Relaxed structures: Mg12La6Zn6AsP17

A second As atom was put on P sites at different distances from the first, in As-doped Mg2LaZnP3. All runs used one cell of 42 atoms, in which the atoms and the lattice relaxed.

Mg12La6Zn6AsP17 (P31m), relaxed in HSE06:
{"group": "P31m", "cell": {"a": 7.178, "c": 21.481}, "sites": [["As", "1a", 0, 0, 0.0857], ["La", "3c", 0, 0.6653, 0.9991], ["La", "3c", 0, 0.6666, 0.5002], ["Mg", "1a", 0, 0, 0.6322], ["Mg", "1a", 0, 0, 0.8672], ["Mg", "2b", "1/3", "2/3", 0.6322], ["Mg", "2b", "1/3", "2/3", 0.8671], ["Mg", "3c", 0, 0.3328, 0.3681], ["Mg", "3c", 0, 0.344, 0.1333], ["P", "1a", 0, 0, 0.4177], ["P", "1a", 0, 0, 0.7497], ["P", "2b", "1/3", "2/3", 0.082], ["P", "2b", "1/3", "2/3", 0.4174], ["P", "2b", "1/3", "2/3", 0.7496], ["P", "3c", 0, 0.3331, 0.9165], ["P", "3c", 0, 0.3333, 0.5829], ["P", "3c", 0, 0.3337, 0.2507], ["Zn", "1a", 0, 0, 0.2475], ["Zn", "2b", "1/3", "2/3", 0.2518], ["Zn", "3c", 0, 0.3333, 0.7493]]}

Mg12La6Zn6AsP17 (P31m), relaxed in PBEsol:
{"group": "P31m", "cell": {"a": 7.119, "c": 21.357}, "sites": [["As", "1a", 0, 0, 0.0852], ["La", "3c", 0, 0.3334, 0.5001], ["La", "3c", 0, 0.3344, 0.9991], ["Mg", "1a", 0, 0, 0.6318], ["Mg", "1a", 0, 0, 0.8675], ["Mg", "2b", "1/3", "2/3", 0.6318], ["Mg", "2b", "1/3", "2/3", 0.8674], ["Mg", "3c", 0, 0.6554, 0.1329], ["Mg", "3c", 0, 0.6672, 0.3685], ["P", "1a", 0, 0, 0.4186], ["P", "1a", 0, 0, 0.7496], ["P", "2b", "1/3", "2/3", 0.0809], ["P", "2b", "1/3", "2/3", 0.4182], ["P", "2b", "1/3", "2/3", 0.7496], ["P", "3c", 0, 0.6664, 0.2507], ["P", "3c", 0, 0.6667, 0.5821], ["P", "3c", 0, 0.6668, 0.9173], ["Zn", "1a", 0, 0, 0.2472], ["Zn", "2b", "1/3", "2/3", 0.2519], ["Zn", "3c", 0, 0.6667, 0.7495]]}

Mg12La6Zn6AsP17 (P31m), relaxed in r2SCAN:
{"group": "P31m", "cell": {"a": 7.163, "c": 21.574}, "sites": [["As", "1a", 0, 0, 0.9142], ["La", "3c", 0, 0.3334, 0.4999], ["La", "3c", 0, 0.3347, 0.0009], ["Mg", "1a", 0, 0, 0.1333], ["Mg", "1a", 0, 0, 0.3674], ["Mg", "2b", "1/3", "2/3", 0.1334], ["Mg", "2b", "1/3", "2/3", 0.3674], ["Mg", "3c", 0, 0.6568, 0.8664], ["Mg", "3c", 0, 0.667, 0.6324], ["P", "1a", 0, 0, 0.2503], ["P", "1a", 0, 0, 0.5829], ["P", "2b", "1/3", "2/3", 0.2504], ["P", "2b", "1/3", "2/3", 0.5832], ["P", "2b", "1/3", "2/3", 0.9175], ["P", "3c", 0, 0.6663, 0.7494], ["P", "3c", 0, 0.6667, 0.4166], ["P", "3c", 0, 0.6669, 0.084], ["Zn", "1a", 0, 0, 0.7518], ["Zn", "2b", "1/3", "2/3", 0.7482], ["Zn", "3c", 0, 0.6667, 0.2503]]}

Mg6La3Zn3AsP8 (P31m), close pair, relaxed in HSE06:
{"group": "P31m", "cell": {"a": 7.189, "c": 21.511}, "sites": [["As", "2b", "1/3", "2/3", 0.0845], ["La", "3c", 0, 0.6667, 0.5003], ["La", "3c", 0, 0.6681, 0.9981], ["Mg", "1a", 0, 0, 0.6319], ["Mg", "1a", 0, 0, 0.8664], ["Mg", "2b", "1/3", "2/3", 0.632], ["Mg", "2b", "1/3", "2/3", 0.8665], ["Mg", "3c", 0, 0.3228, 0.1341], ["Mg", "3c", 0, 0.3338, 0.3686], ["P", "1a", 0, 0, 0.0809], ["P", "1a", 0, 0, 0.4176], ["P", "1a", 0, 0, 0.7492], ["P", "2b", "1/3", "2/3", 0.4179], ["P", "2b", "1/3", "2/3", 0.7493], ["P", "3c", 0, 0.333, 0.2513], ["P", "3c", 0, 0.3333, 0.5829], ["P", "3c", 0, 0.3335, 0.9157], ["Zn", "1a", 0, 0, 0.2538], ["Zn", "2b", "1/3", "2/3", 0.2498], ["Zn", "3c", 0, 0.3334, 0.7491]]}

Mg6La3Zn3AsP8 (P31m), close pair, relaxed in PBEsol:
{"group": "P31m", "cell": {"a": 7.13, "c": 21.386}, "sites": [["As", "2b", "1/3", "2/3", 0.9162], ["La", "3c", 0, 0.3321, 0.0019], ["La", "3c", 0, 0.3332, 0.4997], ["Mg", "1a", 0, 0, 0.1332], ["Mg", "1a", 0, 0, 0.3684], ["Mg", "2b", "1/3", "2/3", 0.1331], ["Mg", "2b", "1/3", "2/3", 0.3684], ["Mg", "3c", 0, 0.6661, 0.631], ["Mg", "3c", 0, 0.6779, 0.8662], ["P", "1a", 0, 0, 0.2508], ["P", "1a", 0, 0, 0.5815], ["P", "1a", 0, 0, 0.9203], ["P", "2b", "1/3", "2/3", 0.2508], ["P", "2b", "1/3", "2/3", 0.5811], ["P", "3c", 0, 0.6665, 0.0834], ["P", "3c", 0, 0.6667, 0.418], ["P", "3c", 0, 0.6669, 0.7486], ["Zn", "1a", 0, 0, 0.7461], ["Zn", "2b", "1/3", "2/3", 0.7505], ["Zn", "3c", 0, 0.6666, 0.251]]}

Mg6La3Zn3AsP8 (P31m), close pair, relaxed in r2SCAN:
{"group": "P31m", "cell": {"a": 7.174, "c": 21.602}, "sites": [["As", "2b", "1/3", "2/3", 0.9152], ["La", "3c", 0, 0.3319, 0.0018], ["La", "3c", 0, 0.3333, 0.4997], ["Mg", "1a", 0, 0, 0.1339], ["Mg", "1a", 0, 0, 0.3676], ["Mg", "2b", "1/3", "2/3", 0.1338], ["Mg", "2b", "1/3", "2/3", 0.3676], ["Mg", "3c", 0, 0.6663, 0.6318], ["Mg", "3c", 0, 0.6765, 0.8656], ["P", "1a", 0, 0, 0.2507], ["P", "1a", 0, 0, 0.5829], ["P", "1a", 0, 0, 0.9185], ["P", "2b", "1/3", "2/3", 0.2507], ["P", "2b", "1/3", "2/3", 0.5826], ["P", "3c", 0, 0.6665, 0.0847], ["P", "3c", 0, 0.6667, 0.4167], ["P", "3c", 0, 0.667, 0.7487], ["Zn", "1a", 0, 0, 0.7466], ["Zn", "2b", "1/3", "2/3", 0.7501], ["Zn", "3c", 0, 0.6666, 0.2509]]}

Mg6La3Zn3AsP8 (P-62m), middle pair, relaxed in HSE06:
{"group": "P-62m", "cell": {"a": 7.189, "c": 21.51}, "sites": [["As", "2e", 0, 0, 0.335], ["La", "6i", 0, 0.3347, 0.2489], ["Mg", "2e", 0, 0, 0.1173], ["Mg", "4h", "1/3", "2/3", 0.1172], ["Mg", "6i", 0, 0.6566, 0.3827], ["P", "1a", 0, 0, 0], ["P", "2c", "1/3", "2/3", 0], ["P", "3g", 0, 0.666, 0.5], ["P", "4h", "1/3", "2/3", 0.3317], ["P", "6i", 0, 0.6669, 0.1664], ["Zn", "1b", 0, 0, 0.5], ["Zn", "2d", "1/3", "2/3", 0.5], ["Zn", "3f", 0, 0.6667, 0]]}

Mg6La3Zn3AsP8 (started in P-62m), middle pair, relaxed in PBEsol:
{"group": "P31m", "cell": {"a": 7.129, "c": 21.385}, "sites": [["As", "1a", 0, 0, 0.5844], ["As", "1a", 0, 0, 0.9156], ["La", "3c", 0, 0.3346, 0.4989], ["La", "3c", 0, 0.3346, 0.0011], ["Mg", "1a", 0, 0, 0.1323], ["Mg", "1a", 0, 0, 0.3677], ["Mg", "2b", "1/3", "2/3", 0.1324], ["Mg", "2b", "1/3", "2/3", 0.3676], ["Mg", "3c", 0, 0.656, 0.6323], ["Mg", "3c", 0, 0.656, 0.8676], ["P", "1a", 0, 0, 0.25], ["P", "2b", "1/3", "2/3", 0.25], ["P", "2b", "1/3", "2/3", 0.5806], ["P", "2b", "1/3", "2/3", 0.9194], ["P", "3c", 0, 0.6662, 0.75], ["P", "3c", 0, 0.6668, 0.4173], ["P", "3c", 0, 0.6668, 0.0827], ["Zn", "1a", 0, 0, 0.75], ["Zn", "2b", "1/3", "2/3", 0.75], ["Zn", "3c", 0, 0.6667, 0.25]]}

Mg6La3Zn3AsP8 (started in P-62m), middle pair, relaxed in r2SCAN:
{"group": "P31m", "cell": {"a": 7.174, "c": 21.601}, "sites": [["As", "1a", 0, 0, 0.0853], ["As", "1a", 0, 0, 0.4148], ["La", "3c", 0, 0.3347, 0.999], ["La", "3c", 0, 0.3347, 0.501], ["Mg", "1a", 0, 0, 0.6331], ["Mg", "1a", 0, 0, 0.8669], ["Mg", "2b", "1/3", "2/3", 0.6331], ["Mg", "2b", "1/3", "2/3", 0.8669], ["Mg", "3c", 0, 0.6573, 0.1331], ["Mg", "3c", 0, 0.6573, 0.3669], ["P", "1a", 0, 0, 0.75], ["P", "2b", "1/3", "2/3", 0.0822], ["P", "2b", "1/3", "2/3", 0.4178], ["P", "2b", "1/3", "2/3", 0.75], ["P", "3c", 0, 0.666, 0.25], ["P", "3c", 0, 0.6669, 0.916], ["P", "3c", 0, 0.6669, 0.584], ["Zn", "1a", 0, 0, 0.2499], ["Zn", "2b", "1/3", "2/3", 0.25], ["Zn", "3c", 0, 0.6667, 0.75]]}

Mg6La3Zn3AsP8 (P321), far pair, relaxed in HSE06:
{"group": "P321", "cell": {"a": 7.189, "c": 21.507}, "sites": [["As", "2d", "1/3", "2/3", 0.1646], ["La", "6g", 0.0013, 0.668, 0.749], ["Mg", "2c", 0, 0, 0.3827], ["Mg", "2d", "1/3", "2/3", 0.3826], ["Mg", "2d", "1/3", "2/3", 0.6172], ["Mg", "6g", 0.0111, 0.3338, 0.8828], ["P", "1b", 0, 0, 0.5], ["P", "2c", 0, 0, 0.1683], ["P", "2d", "1/3", "2/3", 0.5], ["P", "2d", "1/3", "2/3", 0.8314], ["P", "3e", 0, 0.333, 0], ["P", "6g", 0.0002, 0.3335, 0.3335], ["Zn", "1a", 0, 0, 0], ["Zn", "2d", "1/3", "2/3", 0.0041], ["Zn", "3f", 0, 0.3334, 0.5]]}

Mg6La3Zn3AsP8 (P321), far pair, relaxed in PBEsol:
{"group": "P321", "cell": {"a": 7.129, "c": 21.382}, "sites": [["As", "2d", "1/3", "2/3", 0.165], ["La", "6g", 0.001, 0.6678, 0.7489], ["Mg", "2c", 0, 0, 0.3823], ["Mg", "2d", "1/3", "2/3", 0.3823], ["Mg", "2d", "1/3", "2/3", 0.6177], ["Mg", "6g", 0.0118, 0.3338, 0.8824], ["P", "1b", 0, 0, 0.5], ["P", "2c", 0, 0, 0.1694], ["P", "2d", "1/3", "2/3", 0.5], ["P", "2d", "1/3", "2/3", 0.8303], ["P", "3e", 0, 0.3331, 0], ["P", "6g", 0.0002, 0.3335, 0.3327], ["Zn", "1a", 0, 0, 0], ["Zn", "2d", "1/3", "2/3", 0.0046], ["Zn", "3f", 0, 0.3334, 0.5]]}

Mg6La3Zn3AsP8 (P321), far pair, relaxed in r2SCAN:
{"group": "P321", "cell": {"a": 7.174, "c": 21.599}, "sites": [["As", "2d", "1/3", "2/3", 0.3356], ["La", "6g", 0.0013, 0.3333, 0.751], ["Mg", "2c", 0, 0, 0.1169], ["Mg", "2d", "1/3", "2/3", 0.117], ["Mg", "2d", "1/3", "2/3", 0.8831], ["Mg", "6g", 0.0102, 0.6765, 0.6168], ["P", "1a", 0, 0, 0], ["P", "2c", 0, 0, 0.3322], ["P", "2d", "1/3", "2/3", 0], ["P", "2d", "1/3", "2/3", 0.668], ["P", "3f", 0, 0.667, 0.5], ["P", "6g", 0.0002, 0.6667, 0.166], ["Zn", "1b", 0, 0, 0.5], ["Zn", "2d", "1/3", "2/3", 0.4964], ["Zn", "3e", 0, 0.6666, 0]]}
